Relaxed structures: Y3Si2F

One point defect at a time was put into Y3Si2F: F vacancy; Si vacancy; Y vacancy (16-fold site). The perfect cell has 24 atoms. Its lattice was held, and the atoms relaxed.

A neutral F vacancy in Y3Si2F (P-4m2), 24-atom cell, relaxed in PBEsol (VASP):
{"group": "I-4m2", "cell": {"a": 7.81, "c": 17.875}, "sites": [["F", "2a", 0, 0, 0], ["F", "4f", 0, 0.5, 0.5007], ["Si", "8i", 0, 0.2442, 0.6245], ["Si", "8i", 0, 0.2467, 0.1368], ["Y", "2c", 0, 0.5, 0.25], ["Y", "2d", 0, 0.5, 0.75], ["Y", "4e", 0, 0, 0.2542], ["Y", "8i", 0, 0.247, 0.9271], ["Y", "8i", 0, 0.2606, 0.4287]]}

A neutral Si vacancy in Y3Si2F (P-4m2), 24-atom cell, relaxed in PBEsol (VASP):
23
Lattice="0 7.8101 0 -7.8101 0 0 3.905 3.905 8.9377" pbc="T T T"
F 0 0.696 0.468
F 0 3.209 0.468
Y -5.802 3.963 1.144
Y -2.008 3.963 1.144
Y -5.802 7.752 1.144
Y -2.008 7.752 1.144
Si -3.905 1.953 2.262
Si 0 5.858 2.3
Si -3.905 5.858 2.429
Y -3.905 3.861 4.428
Y -3.905 7.854 4.428
Y 0 3.957 4.545
Y 0 7.758 4.545
Si -1.978 3.898 6.592
Si 1.978 3.898 6.592
Si -1.978 7.817 6.592
Si 1.978 7.817 6.592
Y -3.905 5.858 7.501
Y 0 5.858 7.635
Y -3.905 9.763 7.598
Y 0 9.763 7.558
F 0 7.878 8.879
F 0 11.647 8.879

A neutral Y vacancy (16-fold site) in Y3Si2F (P-4m2), 24-atom cell, relaxed in PBEsol (VASP):
23
Lattice="0 7.8101 0 -7.8101 0 0 3.905 3.905 8.9377" pbc="T T T"
Y -5.788 3.973 1.311
Y -2.022 3.973 1.311
Y -5.788 7.742 1.311
Y -2.022 7.742 1.311
Si -3.905 1.953 2.336
Si 0 1.953 2.273
Si -3.905 5.858 2.45
Si 0 5.858 2.535
Y -3.905 3.963 4.43
Y -3.905 7.752 4.43
Y 0 3.89 4.511
Y 0 7.825 4.511
Si -2.009 4.61 6.42
Si 2.009 4.61 6.42
Si -2.009 7.105 6.42
Si 2.009 7.105 6.42
Y -3.905 9.763 7.259
Y -3.905 5.858 8.142
Y 0 5.858 8.073
F 0 7.953 8.931
F -3.905 8.194 8.864
F -3.905 11.331 8.864
F 0 11.572 8.931
